Relaxed structures from a DFT study of the aqueous equilibrium [Hf(C6H5O7)(OH)(H2O)3] ⇌ [Hf(C6H5O7)(OH)2(H2O)2]⁻ + H⁺; ligand, in any protonation state: citrate

They can include metastable forms and fragments. Learned potentials proposed many of the starting structures.

A dissolved species (6 C, 14 H, 1 Hf and 12 O atoms, singlet), relaxed in B3LYP-D4 in a continuum of water:
33
pbc="F F F"
Hf -1.265 0.493 -0.469
O 0.639 -0.439 -0.448
C 1.435 -0.164 0.686
C 2.098 1.22 0.551
C 1.173 2.409 0.307
O -0.053 2.191 -0.044
O 1.628 3.553 0.428
C 2.527 -1.244 0.82
C 2.012 -2.671 0.774
O 0.969 -2.889 -0.014
O 2.538 -3.59 1.386
C 0.503 -0.157 1.93
O -0.74 0.026 1.644
O 0.947 -0.291 3.074
H 2.713 1.442 1.435
H 2.784 1.181 -0.312
H 3.216 -1.137 -0.035
H 3.111 -1.107 1.738
O -2.586 1.766 0.971
O -2.814 1.244 -1.573
O -1.498 -1.348 -1.885
O -0.239 1.035 -2.504
O -2.792 -1.017 0.369
H 0.666 -1.982 -0.379
H -2.96 2.558 0.552
H -2.128 2.068 1.772
H -2.868 1.137 -2.532
H -1.781 -2.155 -1.423
H -0.706 -1.594 -2.392
H 0.647 0.635 -2.539
H -0.679 0.797 -3.336
H -2.779 -1.089 1.338
H -3.719 -0.88 0.112

A dissolved species (6 C, 12 H, 1 Hf and 11 O atoms, singlet), relaxed in B3LYP-D4 in a continuum of water:
30
pbc="F F F"
Hf 1.333 0.515 -0.625
O 0.003 -0.849 0.206
C -0.995 -0.3 1.049
C -0.406 -0.017 2.444
C 0.839 0.862 2.499
O 1.538 1.028 1.416
O 1.176 1.364 3.576
C -2.164 -1.294 1.177
C -2.738 -1.773 -0.142
O -1.871 -1.93 -1.136
O -3.918 -2.046 -0.299
C -1.465 1.042 0.418
O -0.603 1.565 -0.387
O -2.553 1.546 0.706
H -0.118 -0.984 2.891
H -1.169 0.424 3.101
H -1.79 -2.193 1.697
H -2.974 -0.872 1.783
O 1.617 2.704 -1.128
O 3.347 0.687 -0.82
O 1.918 -1.547 -1.347
O 0.641 0.518 -2.778
H -0.967 -1.607 -0.815
H 0.847 3.244 -1.371
H 2.358 2.975 -1.694
H 3.956 -0.048 -0.662
H 1.239 -2.229 -1.482
H 2.572 -1.643 -2.059
H 0.36 -0.325 -3.173
H -0.014 1.183 -3.047

A dissolved species (6 C, 12 H, 1 Hf and 11 O atoms, singlet), relaxed in B3LYP-D4 in a continuum of water:
30
pbc="F F F"
Hf 0.485 -0.407 1.888
O -0.607 0.436 0.051
C -0.749 -0.485 -1.041
C 0.578 -0.621 -1.813
C 1.841 -0.945 -1.016
O 1.812 -0.847 0.273
O 2.861 -1.267 -1.635
C -1.886 -0.025 -1.959
C -1.724 1.392 -2.453
O -2.398 1.632 -3.571
O -1.074 2.252 -1.876
C -1.106 -1.824 -0.358
O -0.786 -1.883 0.888
O -1.624 -2.736 -1.001
H 0.463 -1.387 -2.594
H 0.787 0.327 -2.335
H -1.989 -0.707 -2.813
H -2.841 -0.051 -1.407
O 0.669 -1.998 3.135
O 2.342 -0.059 3.175
O -0.891 0.578 2.956
O 1.285 1.747 1.453
H 1.327 2.378 2.19
H 2.677 0.817 3.426
H -1.359 1.374 2.672
H 0.111 -2.766 2.95
H -0.479 1.341 -0.306
H 2.446 -0.646 3.942
H 2.141 1.807 0.998
H -2.312 2.573 -3.818

A dissolved species (6 C, 10 H, 1 Hf and 10 O atoms, singlet), relaxed in B3LYP-D4 in a continuum of water:
27
pbc="F F F"
Hf -0.314 2.12 0.659
O 0.055 0.292 -0.774
C 0.62 -0.815 -0.04
C 0.406 -2.124 -0.809
C -1.043 -2.392 -1.125
O -1.348 -3.678 -1.194
O -1.859 -1.502 -1.33
C 2.126 -0.561 0.121
C 2.581 0.753 0.75
O 1.717 1.715 0.889
O 3.761 0.88 1.077
C -0.071 -0.86 1.355
O -0.576 0.265 1.737
O -0.082 -1.896 2.014
H 0.838 -2.965 -0.255
H 0.933 -2.058 -1.776
H 2.583 -0.592 -0.882
H 2.572 -1.384 0.696
O -0.23 3.262 -0.947
O -0.583 3.366 2.172
O -2.468 1.714 0.203
H -0.802 -0.023 -1.15
H -2.285 -3.79 -1.451
H -0.172 3.123 -1.9
H -0.69 4.326 2.211
H -2.839 0.839 0.407
H -2.831 1.984 -0.657

A dissolved species (6 C, 14 H, 1 Hf and 12 O atoms, singlet), relaxed in B3LYP-D4 in a continuum of water:
33
pbc="F F F"
Hf -1.065 1.141 -0.74
O -0.493 -0.516 0.283
C 0.745 -1.156 0.131
C 1.655 -0.859 1.358
C 1.678 0.64 1.649
O 2.324 1.374 0.837
O 0.985 1.086 2.604
C 0.484 -2.68 0.006
C 1.656 -3.638 0.13
O 1.584 -4.653 0.812
O 2.757 -3.382 -0.557
C 1.37 -0.6 -1.171
O 0.735 0.378 -1.697
O 2.397 -1.102 -1.666
H 2.675 -1.215 1.156
H 1.248 -1.406 2.219
H -0.236 -2.947 0.789
H 0.006 -2.879 -0.969
O -1.354 1.946 1.434
O -2.301 3.075 -0.911
O -3.089 0.324 -0.099
O -1.816 0.996 -2.592
O 0.492 2.711 -0.478
H 2.697 -2.489 -1.043
H -2.125 1.597 1.909
H -0.561 1.701 1.979
H -2.681 3.493 -0.12
H -2.967 3.141 -1.615
H -3.072 -0.527 0.371
H -3.757 0.239 -0.8
H -1.482 0.327 -3.206
H 1.286 2.345 0.03
H 0.226 3.533 -0.034

A dissolved species (6 C, 10 H, 1 Hf and 10 O atoms, singlet), relaxed in B3LYP-D4 in a continuum of water:
27
pbc="F F F"
Hf -0.932 -0.65 1.857
O -0.607 -0.127 -0.403
C 0.776 0.208 -0.646
C 1.557 -1.1 -0.829
C 1.438 -2.165 0.259
O 0.555 -2.003 1.193
O 2.17 -3.156 0.202
C 0.899 1.056 -1.918
C 0.044 2.296 -1.89
O -1.03 2.355 -1.303
O 0.538 3.306 -2.587
C 1.299 0.988 0.598
O 0.616 0.802 1.681
O 2.299 1.694 0.516
H 2.624 -0.869 -0.964
H 1.216 -1.573 -1.764
H 0.555 0.458 -2.778
H 1.948 1.318 -2.098
O -2.236 -2.358 1.262
O -0.771 -0.935 3.809
O -2.497 0.544 1.719
H -1.136 0.676 -0.627
H -0.085 4.06 -2.579
H -3.143 -2.199 0.949
H -1.886 -3.118 0.767
H -1.219 -0.505 4.55
H -2.995 0.996 1.026

A dissolved species (6 C, 10 H, 1 Hf and 10 O atoms, singlet), relaxed in B3LYP-D4 in a continuum of water:
27
pbc="F F F"
Hf -0.249 -0.87 -1.283
O 1.079 0.179 -0.183
C 0.85 0.63 1.13
C -0.29 1.677 1.182
C -1.64 1.301 0.58
O -1.651 0.53 -0.462
O -2.672 1.787 1.054
C 0.657 -0.559 2.106
C -0.383 -1.618 1.754
O -0.547 -1.92 0.496
O -0.985 -2.208 2.651
C 2.136 1.363 1.582
O 3.082 1.397 0.657
O 2.283 1.87 2.678
H 0.039 2.562 0.61
H -0.447 2.001 2.219
H 1.61 -1.112 2.159
H 0.442 -0.182 3.113
O -0.243 0.621 -2.95
O -2.125 -1.834 -2.066
O 0.918 -2.035 -2.323
H 2.705 0.915 -0.124
H -0.829 1.397 -2.96
H -0.053 0.382 -3.872
H -2.159 -2.279 -2.929
H -3.006 -1.459 -1.896
H 1.481 -2.536 -2.92

A dissolved species (6 C, 12 H, 1 Hf and 11 O atoms, singlet), relaxed in B3LYP-D4 in a continuum of water:
30
pbc="F F F"
Hf -0.044 -0.969 -0.929
O 0.186 0.887 -0.267
C 0.413 1.031 1.12
C 1.926 0.863 1.365
C 2.552 -0.415 0.795
O 1.872 -1.146 -0.044
O 3.701 -0.717 1.128
C -0.119 2.384 1.578
C -1.624 2.598 1.339
O -2.344 1.633 0.929
O -2.071 3.745 1.593
C -0.304 -0.121 1.879
O -0.593 -1.143 1.129
O -0.505 -0.079 3.091
H 2.449 1.707 0.883
H 2.168 0.907 2.436
H 0.43 3.18 1.05
H 0.072 2.53 2.652
O -0.986 -2.995 -0.815
O -2.192 -0.244 -0.932
O -0.395 -0.036 -2.934
O 1.235 -2.078 -2.442
H -1.053 -3.591 -1.58
H -1.72 -3.203 -0.213
H -2.892 -0.893 -0.754
H -2.269 0.477 -0.228
H 0.349 0.172 -3.525
H -1.032 0.696 -3
H 0.836 -2.544 -3.196
H 1.955 -2.637 -2.105

A dissolved species (6 C, 14 H, 1 Hf and 12 O atoms, singlet), relaxed in B3LYP-D4 in a continuum of water:
33
pbc="F F F"
Hf -0.331 0.024 -1.363
O -0.293 -0.756 0.545
C 0.687 -0.731 1.542
C 2.028 -1.295 1.029
C 2.606 -0.549 -0.161
O 1.778 -0.089 -1.043
O 3.831 -0.427 -0.282
C 0.882 0.701 2.112
C -0.411 1.298 2.636
O -1.162 1.99 1.806
O -0.766 1.14 3.801
C 0.215 -1.669 2.682
O -0.945 -2.255 2.436
O 0.843 -1.874 3.703
H 2.772 -1.318 1.834
H 1.857 -2.333 0.697
H 1.293 1.333 1.314
H 1.601 0.661 2.94
O -0.45 -1.628 -2.499
O -0.53 1.957 -0.648
O 0.819 1.007 -3.139
O -1.802 0.913 -2.99
O -2.535 -0.352 -0.724
H -3.173 -0.653 -1.391
H -2.52 1.475 -2.655
H 1.72 1.282 -2.905
H -0.719 -1.822 -3.405
H -0.743 2.766 -1.13
H -1.216 -1.916 1.544
H -2.223 0.271 -3.585
H -2.663 -0.917 0.055
H 0.391 1.762 -3.575
H -0.842 2.004 0.82

A dissolved species (6 C, 14 H, 1 Hf and 12 O atoms, singlet), relaxed in B3LYP-D4 in a continuum of water:
33
pbc="F F F"
Hf -0.85 -0.765 0.186
O 0.628 0.193 -0.801
C 1.499 0.995 -0.044
C 2.612 0.084 0.515
C 2.133 -1.149 1.288
O 0.884 -1.504 1.234
O 2.961 -1.798 1.939
C 2.05 2.118 -0.916
C 0.998 3.082 -1.488
O 1.427 3.991 -2.244
O -0.227 2.947 -1.175
C 0.731 1.572 1.171
O -0.353 0.924 1.452
O 1.161 2.519 1.834
H 3.204 -0.294 -0.336
H 3.305 0.64 1.163
H 2.782 2.719 -0.354
H 2.597 1.673 -1.762
O -0.247 -2.089 -1.559
O -1.251 -2.944 0.899
O -1.881 0.936 -0.876
O -2.366 -0.553 1.871
O -2.869 -1.498 -0.718
H -0.865 -2.66 -2.044
H 0.34 -1.664 -2.207
H -2.069 -3.159 1.378
H -0.515 -3.244 1.46
H -2.723 1.288 -0.548
H -1.236 1.71 -0.985
H -2.427 0.312 2.307
H -3.269 -0.897 1.77
H -3.008 -2.445 -0.884
H -3.159 -1.037 -1.523

A dissolved species (6 C, 10 H, 1 Hf and 10 O atoms, singlet), relaxed in B3LYP-D4 in a continuum of water:
27
pbc="F F F"
Hf 1.776 1.356 0.049
O -0.359 0.568 0.379
C -0.711 -0.482 -0.546
C -1.823 -1.323 0.068
C -1.419 -1.954 1.381
O -0.315 -1.877 1.892
O -2.422 -2.631 1.939
C -1.12 0.151 -1.885
C -0.139 1.145 -2.522
O -0.351 1.513 -3.679
O 0.864 1.597 -1.827
C 0.57 -1.328 -0.758
O 1.676 -0.727 -0.48
O 0.481 -2.462 -1.22
H -2.129 -2.124 -0.622
H -2.715 -0.699 0.239
H -2.063 0.703 -1.733
H -1.332 -0.635 -2.622
O 1.971 0.291 2.028
O 1.145 3.006 0.932
O 3.67 1.703 -0.355
H -1.086 1.208 0.471
H -2.125 -3.031 2.779
H 1.913 0.827 2.837
H 1.328 -0.44 2.13
H 0.346 3.278 1.402
H 4.367 2.365 -0.277

A dissolved species (6 C, 12 H, 1 Hf and 11 O atoms, singlet), relaxed in B3LYP-D4 in a continuum of water:
30
pbc="F F F"
Hf -0.307 -1.591 -0.503
O -0.508 0.219 0.611
C 0.506 1.181 0.455
C 0.197 2.083 -0.755
C -0.039 1.333 -2.034
O -0.208 0.116 -2.123
O -0.075 2.103 -3.101
C 0.603 2.06 1.718
C 0.686 1.292 3.023
O 0.018 0.149 3.072
O 1.291 1.707 4.001
C 1.846 0.432 0.19
O 1.689 -0.788 -0.213
O 2.938 0.983 0.331
H 0.989 2.829 -0.923
H -0.73 2.645 -0.549
H -0.316 2.668 1.78
H 1.453 2.75 1.654
O 1.208 -3.319 -0.647
O -2.505 -0.946 -0.683
O -0.878 -2.634 -2.159
O -0.892 -2.655 1.099
H -2.799 -0.348 0.025
H -1.52 -2.286 1.736
H -1.518 -2.272 -2.787
H 1.844 -3.41 0.082
H -3.173 -1.647 -0.756
H 0.823 -4.201 -0.783
H -0.263 1.572 -3.901
H -0.36 -0.027 2.137

A dissolved species with 12 outer waters (6 C, 36 H, 1 Hf and 23 O atoms, singlet), relaxed in B3LYP-D4 in a continuum of water:
66
pbc="F F F"
Hf 1.285 0.71 0.383
O 0.142 -0.653 1.528
C -0.854 -0.094 2.37
C -0.22 0.454 3.66
C 0.953 1.41 3.493
O 1.547 1.496 2.351
O 1.334 2.061 4.479
C -1.891 -1.176 2.725
C -2.517 -1.832 1.515
O -1.706 -2.031 0.482
O -3.686 -2.186 1.464
C -1.519 1.06 1.579
O -0.761 1.568 0.673
O -2.675 1.432 1.813
H 0.164 -0.401 4.241
H -0.981 0.944 4.284
H -1.376 -1.97 3.29
H -2.686 -0.77 3.361
O 1.353 2.849 -0.303
O 3.305 1.077 0.108
O 2.102 -1.3 -0.048
O 0.403 0.4 -1.572
H -0.809 -1.594 0.691
H 0.546 3.284 -0.677
H 2.155 3.156 -0.797
H 3.958 0.513 0.545
H 1.539 -2.114 -0.207
H 2.799 -1.293 -0.755
H 0.845 -0.067 -2.337
H -0.508 0.688 -1.863
O -2.375 -1.816 -2.285
H -2.156 -1.928 -1.337
H -2.243 -0.854 -2.448
O -2.03 0.935 -2.433
H -2.149 1.473 -3.23
H -2.755 1.198 -1.797
O -4.916 -1.231 -0.943
H -4.229 -1.496 -1.586
H -4.613 -1.649 -0.112
O 0.807 -3.533 -0.605
H 0.47 -3.431 -1.528
H 0.014 -3.674 -0.064
O 3.619 3.555 3.993
H 3.801 3.455 3.047
H 2.802 3.021 4.14
O 3.849 -0.83 -2.064
H 3.119 -0.822 -2.723
H 3.828 0.057 -1.656
O 1.516 -0.917 -3.578
H 0.962 -1.74 -3.551
H 1.383 -0.528 -4.456
O -0.111 -3.024 -3.151
H -0.994 -2.618 -2.941
H -0.279 -3.731 -3.793
O -4.011 1.406 -0.693
H -3.611 1.496 0.197
H -4.402 0.5 -0.712
O -1.122 3.732 -0.953
H -1.408 3.416 -1.824
H -1.291 2.971 -0.352
O 3.829 3.261 -1.303
H 3.951 3.038 -2.239
H 3.852 2.392 -0.819
O 1.485 -2.707 2.81
H 1.032 -1.968 2.34
H 2.137 -3.031 2.171

A dissolved species with 12 outer waters (6 C, 36 H, 1 Hf and 23 O atoms, singlet), relaxed in B3LYP-D4 in a continuum of water:
66
pbc="F F F"
Hf 0.705 -0.15 -0.375
O -0.565 -1.544 0.565
C -1.283 -1.075 1.695
C -0.401 -1.146 2.951
C 0.943 -0.442 2.855
O 1.328 0.02 1.705
O 1.638 -0.33 3.872
C -2.543 -1.935 1.906
C -3.465 -1.996 0.709
O -2.875 -1.953 -0.485
O -4.677 -2.1 0.792
C -1.659 0.408 1.428
O -1.04 0.939 0.441
O -2.465 1.007 2.155
H -0.195 -2.204 3.177
H -0.937 -0.736 3.818
H -2.217 -2.969 2.11
H -3.116 -1.588 2.774
O 1.16 2.006 -0.576
O 2.76 -0.224 -0.672
O 0.912 -2.009 -1.551
O -0.256 0.371 -2.281
H -1.879 -1.86 -0.349
H 0.525 2.767 -0.48
H 2.094 2.325 -0.602
H 3.181 -0.948 -0.155
H 0.147 -2.576 -1.866
H 1.589 -1.96 -2.27
H -0.722 -0.294 -2.853
H -0.825 1.193 -2.311
O 3.588 -2.38 0.923
H 2.733 -2.867 1.008
H 4.2 -3.017 0.525
O 3.063 -1.405 -3.093
H 3.104 -0.827 -2.286
H 2.861 -0.803 -3.826
O 3.839 2.179 -0.478
H 3.625 1.209 -0.6
H 4.407 2.441 -1.217
O 1.125 -3.657 1.183
H 0.476 -2.957 0.926
H 1.043 -4.335 0.496
O -1.928 2.438 -2.27
H -1.996 2.954 -3.087
H -1.563 3.057 -1.588
O -1.059 -3.462 -2.533
H -1.481 -2.727 -3.041
H -1.718 -3.718 -1.869
O -1.514 3.679 2.153
H -0.636 3.607 2.6
H -1.901 2.776 2.181
O -0.671 3.929 -0.368
H -1.027 3.891 0.568
H -0.427 4.852 -0.534
O -3.691 0.201 -2.313
H -3.156 1.009 -2.161
H -3.501 -0.38 -1.553
O -1.871 -1.181 -3.777
H -1.904 -1.052 -4.737
H -2.648 -0.694 -3.396
O 1.002 3.69 3.275
H 1.742 3.17 2.872
H 1.034 3.477 4.22
O 3.036 2.165 2.242
H 2.52 1.349 2.051
H 3.432 2.394 1.379

A dissolved species with 12 outer waters (6 C, 36 H, 1 Hf and 23 O atoms, singlet), relaxed in B3LYP-D4 in a continuum of water:
66
pbc="F F F"
Hf 0.726 -1.172 0.476
O -0.172 -0.485 -1.519
C -0.109 -1.44 -2.587
C 1.312 -1.478 -3.192
C 2.468 -1.349 -2.208
O 2.247 -1.574 -0.956
O 3.586 -1.025 -2.634
C -1.157 -1.09 -3.65
C -1.068 0.338 -4.142
O -1.611 0.528 -5.314
O -0.556 1.236 -3.466
C -0.457 -2.785 -1.913
O -0.346 -2.779 -0.629
O -0.796 -3.756 -2.589
H 1.446 -2.422 -3.745
H 1.429 -0.671 -3.929
H -1.082 -1.779 -4.501
H -2.169 -1.206 -3.226
O 0.98 -2.832 1.664
O 2.039 -0.529 2.19
O -0.976 -0.41 1.236
O 1.363 0.995 0.101
H 1.355 1.561 0.91
H 1.958 0.427 2.459
H -1.572 0.193 0.73
H 0.596 -3.659 1.343
H -0.118 0.419 -1.905
H 1.982 -1.066 3.017
H 2.265 1.112 -0.31
H -1.619 1.51 -5.618
O -3.031 2.496 2.556
H -2.315 2.006 3.03
H -2.808 3.433 2.658
O 1.449 -2.301 4.18
H 1.243 -2.731 3.299
H 2.095 -2.871 4.623
O 1.416 2.014 2.628
H 0.588 1.808 3.125
H 1.928 2.684 3.14
O -2.009 -4.365 0.974
H -2.784 -4.663 0.474
H -1.462 -3.869 0.324
O -0.953 0.991 3.542
H -1.004 0.283 4.225
H -0.926 0.469 2.696
O -2.503 -2.17 2.685
H -2.392 -3.01 2.188
H -1.993 -1.519 2.143
O -2.673 1.392 0.052
H -2.825 1.893 0.891
H -2.184 1.999 -0.524
O -1.667 2.953 -6.197
H -2.578 3.284 -6.24
H -1.222 3.488 -5.491
O 3.808 1.308 -0.999
H 4.485 1.263 -0.306
H 3.949 0.502 -1.54
O 2.929 3.865 3.976
H 3.314 3.504 4.791
H 2.43 4.644 4.268
O -1.097 -1.42 4.976
H -1.622 -1.797 4.231
H -0.188 -1.756 4.815
O -0.262 3.922 -4.086
H -0.343 2.996 -3.763
H -0.737 4.462 -3.436

A dissolved species with 12 outer waters (6 C, 36 H, 1 Hf and 23 O atoms, singlet), relaxed in B3LYP-D4 in a continuum of water:
66
pbc="F F F"
Hf -0.005 -0.112 0.201
O -0.696 0.917 -1.72
C -1.219 0.05 -2.737
C -0.082 -0.7 -3.46
C 0.931 -1.437 -2.592
O 0.843 -1.347 -1.31
O 1.822 -2.096 -3.149
C -2.071 0.865 -3.718
C -1.332 2.032 -4.325
O -1.876 2.45 -5.462
O -0.358 2.571 -3.822
C -2.103 -0.94 -1.959
O -1.904 -0.941 -0.684
O -2.908 -1.656 -2.554
H -0.52 -1.426 -4.16
H 0.493 0.013 -4.071
H -2.463 0.219 -4.513
H -2.938 1.291 -3.186
O -0.656 -1.423 1.648
O 1.74 -0.42 1.522
O -0.689 1.571 1.146
O 1.623 1.289 -0.578
H 1.759 2.066 0.012
H 2.51 0.214 1.522
H -1.005 1.408 2.055
H -1.535 -1.834 1.546
H -0.165 1.625 -2.14
H 1.606 -0.65 2.48
H 2.536 0.912 -0.757
H -1.402 3.239 -5.79
O 1.503 -0.895 4.197
H 1.264 -1.843 4.064
H 0.641 -0.433 4.303
O 0.643 -3.278 3.157
H 0.148 -2.655 2.562
H -0.041 -3.795 3.609
O -3.312 -2.485 1.09
H -2.998 -1.906 0.358
H -4.009 -1.976 1.532
O -4.128 1.068 -0.051
H -3.588 1.89 -0.09
H -3.465 0.36 -0.095
O 3.929 0.397 4.408
H 3.065 -0.076 4.433
H 3.887 1.043 5.13
O 1.558 3.14 1.435
H 1.408 4.078 1.249
H 0.664 2.716 1.455
O 4.101 0.404 -0.843
H 4.111 -0.575 -0.987
H 4.27 0.547 0.108
O -4.123 -3.872 -1.309
H -3.992 -3.627 -0.373
H -3.715 -3.114 -1.782
O -2.378 3.26 -0.116
H -1.713 2.702 0.367
H -2.61 3.969 0.501
O -1.005 0.239 3.792
H -1.794 0.035 4.315
H -0.982 -0.436 3.066
O 3.977 -2.283 -1.418
H 3.217 -2.306 -2.049
H 4.74 -2.591 -1.93
O 3.748 1.33 1.842
H 3.882 1.103 2.796
H 3.16 2.111 1.828

A dissolved species with 12 outer waters (6 C, 38 H, 1 Hf and 24 O atoms, singlet), relaxed in B3LYP-D4 in a continuum of water:
69
pbc="F F F"
Hf 1.147 0.429 0.425
O -0.162 -1.257 0.682
C -1.024 -1.218 1.802
C -0.262 -1.616 3.08
C 1.06 -0.902 3.341
O 1.542 -0.11 2.452
O 1.658 -1.119 4.41
C -2.2 -2.187 1.564
C -2.906 -1.957 0.242
O -2.129 -1.57 -0.758
O -4.106 -2.133 0.071
C -1.545 0.237 1.925
O -0.756 1.108 1.405
O -2.626 0.505 2.465
H -0.022 -2.69 3.012
H -0.9 -1.492 3.968
H -1.796 -3.213 1.529
H -2.931 -2.139 2.378
O 0.265 2.143 -0.765
O 3.013 1.068 -0.312
O 2.46 -1.498 0.33
O 0.767 -0.345 -1.604
H -1.166 -1.433 -0.361
H -0.622 1.904 -1.149
H 0.855 2.493 -1.472
H 3.529 0.416 -0.808
H 1.868 -2.221 0.597
H 2.818 -1.764 -0.562
H 1.003 0.14 -2.449
H 0.738 -1.306 -1.826
O 1.62 2.398 1.598
H 2.568 2.384 1.902
H 1.523 3.189 1.046
O -3.721 2.393 0.452
H -3.063 3.065 0.744
H -3.604 1.693 1.123
O -1.456 0.967 -4.182
H -1.998 1.386 -4.867
H -1.835 1.255 -3.319
O 4.22 -0.038 4.052
H 4.552 0.27 4.908
H 3.314 -0.388 4.236
O 4.226 1.921 2.048
H 4.23 1.209 2.729
H 4.029 1.477 1.191
O 2.435 2.833 -2.252
H 2.808 2.268 -1.518
H 2.838 3.709 -2.169
O -1.713 -1.797 -3.63
H -2.08 -1.73 -2.728
H -1.61 -0.861 -3.915
O 1.285 0.893 -3.873
H 0.346 1.089 -4.094
H 1.671 1.725 -3.527
O -2.183 1.321 -1.562
H -2.801 1.741 -0.91
H -2.206 0.372 -1.34
O 0.617 -2.836 -2.654
H 0.331 -3.568 -2.086
H -0.202 -2.53 -3.124
O 3.328 -2.3 -2.097
H 3.68 -1.574 -2.636
H 2.453 -2.503 -2.49
O -5.74 -2.854 2.228
H -5.171 -2.607 1.465
H -6.599 -3.065 1.834
O -1.516 3.759 1.488
H -0.982 4.224 0.827
H -1.163 2.837 1.488

A dissolved species with 12 outer waters (6 C, 38 H, 1 Hf and 24 O atoms, singlet), relaxed in B3LYP-D4 in a continuum of water:
69
pbc="F F F"
Hf 0.046 0.021 -0.305
O -1.444 -1.406 0.303
C -2.32 -0.99 1.329
C -1.635 -1.099 2.703
C -0.336 -0.322 2.866
O 0.256 0.14 1.824
O 0.13 -0.167 4.009
C -3.588 -1.864 1.318
C -4.302 -1.927 -0.018
O -3.541 -1.83 -1.1
O -5.509 -2.092 -0.122
C -2.659 0.495 1.049
O -1.842 1.068 0.251
O -3.631 1.056 1.583
H -1.392 -2.16 2.879
H -2.321 -0.79 3.504
H -3.291 -2.898 1.563
H -4.303 -1.534 2.081
O -0.673 1.267 -2.099
O 1.871 0.377 -1.34
O 1.341 -1.736 0.348
O -0.231 -1.505 -1.997
H -2.586 -1.678 -0.8
H -1.242 0.788 -2.761
H 0.061 1.71 -2.601
H 2.694 0.243 -0.829
H 1.982 -1.614 1.092
H 1.829 -2.257 -0.342
H 0.524 -1.536 -2.638
H -0.384 -2.432 -1.677
O 0.65 2.182 0.247
H 0.826 2.769 -0.504
H 0.083 2.7 0.901
O -0.737 3.518 2.03
H -1.658 3.686 1.695
H -0.361 4.393 2.208
O 1.598 2.4 -2.993
H 1.899 1.666 -2.381
H 1.925 2.158 -3.872
O 3.287 -1.488 2.214
H 3.145 -0.795 2.917
H 3.621 -2.279 2.661
O 4.259 0.057 0.183
H 4.088 -0.616 0.882
H 5.166 -0.088 -0.123
O -0.851 -3.824 -0.706
H -1.091 -3.105 -0.072
H -0.051 -4.228 -0.34
O -2.164 -0.298 -3.68
H -1.651 -1.019 -3.263
H -1.911 -0.315 -4.616
O 2.785 0.573 3.866
H 2.872 1.226 3.131
H 1.815 0.405 3.948
O -2.328 3.568 -1.65
H -1.756 2.773 -1.72
H -1.769 4.302 -1.944
O 2.084 -1.294 -3.332
H 2.122 -0.547 -2.656
H 2.252 -0.913 -4.206
O -3.242 3.763 0.992
H -2.964 3.731 0.047
H -3.487 2.831 1.199
O 2.681 -3.222 -1.486
H 3.623 -3.281 -1.268
H 2.635 -2.64 -2.278
O 3.155 2.187 1.621
H 3.664 1.529 1.098
H 2.283 2.209 1.175

A dissolved species (6 C, 11 H, 1 Hf and 11 O atoms, charge -1, singlet), relaxed in B3LYP-D4 in a continuum of water:
29
pbc="F F F"
Hf -1.708 0.23 0.362
O 0.406 0.353 0.402
C 1.105 -0.63 -0.331
C 1.121 -0.252 -1.829
C -0.238 -0.039 -2.492
O -1.278 0.169 -1.749
O -0.307 -0.041 -3.728
C 2.541 -0.755 0.217
C 3.263 0.569 0.4
O 4.477 0.682 0.283
O 2.515 1.6 0.752
C 0.35 -1.974 -0.176
O -0.883 -1.839 0.162
O 0.906 -3.055 -0.405
H 1.67 0.699 -1.942
H 1.669 -1.005 -2.413
H 2.497 -1.211 1.221
H 3.157 -1.407 -0.415
O -1.254 -0.468 2.557
O -1.72 2.044 1.298
O -3.291 1.543 -0.769
O -3.438 -0.777 0.762
H -1.135 2.193 2.053
H -1.805 -0.051 3.24
H -3.095 1.593 -1.72
H -3.42 -1.647 1.182
H -3.3 2.459 -0.445
H 1.53 1.285 0.719
H -0.335 -0.269 2.805

A dissolved species (6 C, 9 H, 1 Hf and 10 O atoms, charge -1, singlet), relaxed in B3LYP-D4 in a continuum of water:
26
pbc="F F F"
Hf 0.391 0.178 2.02
O -0.374 0.735 -0.036
C -0.435 -0.403 -0.917
C -1.725 -1.178 -0.618
C -1.971 -1.618 0.824
O -1.248 -1.097 1.772
O -2.871 -2.427 1.058
C -0.412 0.099 -2.368
C 0.725 1.089 -2.658
O 1.064 1.863 -1.692
O 1.229 1.125 -3.797
C 0.799 -1.303 -0.618
O 1.332 -1.112 0.542
O 1.18 -2.141 -1.435
H -2.579 -0.535 -0.891
H -1.781 -2.068 -1.26
H -0.358 -0.751 -3.059
H -1.358 0.63 -2.565
O 1.23 -0.653 3.611
O -0.503 1.761 2.819
O 2.138 1.456 1.407
H -0.955 2.525 2.437
H 1.747 -1.449 3.789
H 2.169 2.367 1.744
H 0.237 1.399 -0.562
H 2.331 1.508 0.453

A dissolved species (6 C, 11 H, 1 Hf and 11 O atoms, charge -1, singlet), relaxed in B3LYP-D4 in a continuum of water:
29
pbc="F F F"
Hf -1.14 1.502 1.227
O 0.014 -0.178 0.633
C -0.062 -0.704 -0.671
C 1.324 -1.129 -1.175
C 2.343 -0.027 -1.279
O 2.109 1.172 -1.269
O 3.578 -0.498 -1.432
C -1.009 -1.939 -0.675
C -0.726 -2.957 0.416
O -0.288 -2.473 1.567
O -0.931 -4.154 0.274
C -0.72 0.351 -1.597
O -1.298 1.316 -0.972
O -0.713 0.209 -2.825
H 1.241 -1.569 -2.182
H 1.736 -1.918 -0.528
H -2.039 -1.589 -0.491
H -0.997 -2.448 -1.646
O -2.258 3.186 1.034
O -0.284 1.751 3.049
O -2.694 0.343 1.822
O 0.706 2.719 0.462
H -2.566 -0.604 1.973
H -2.579 3.582 0.214
H 1.333 3.019 1.138
H 0.61 2.077 3.216
H -0.127 -1.465 1.43
H 4.206 0.244 -1.534
H 1.23 2.183 -0.18

A dissolved species (6 C, 9 H, 1 Hf and 10 O atoms, charge -1, singlet), relaxed in B3LYP-D4 in a continuum of water:
26
pbc="F F F"
Hf 2.007 -0.576 1.377
O 0.173 0.821 0.798
C -0.557 0.331 -0.348
C -1.527 -0.746 0.16
C -0.944 -1.922 0.944
O 0.28 -1.858 1.34
O -1.681 -2.885 1.189
C -1.317 1.526 -0.959
C -2.421 1.248 -1.969
O -2.151 0.448 -2.982
O -3.517 1.784 -1.875
C 0.481 -0.294 -1.321
O 1.59 -0.641 -0.809
O 0.182 -0.454 -2.521
H -2.261 -0.256 0.821
H -2.091 -1.162 -0.687
H -1.777 2.077 -0.13
H -0.59 2.197 -1.45
O 1.719 -0.104 3.308
O 3.2 0.993 0.943
O 3.312 -2.09 1.489
H 0.503 1.721 0.628
H -1.211 0.059 -2.895
H 1.038 0.482 3.664
H 3.316 1.357 0.055
H 4.243 -2.057 1.23
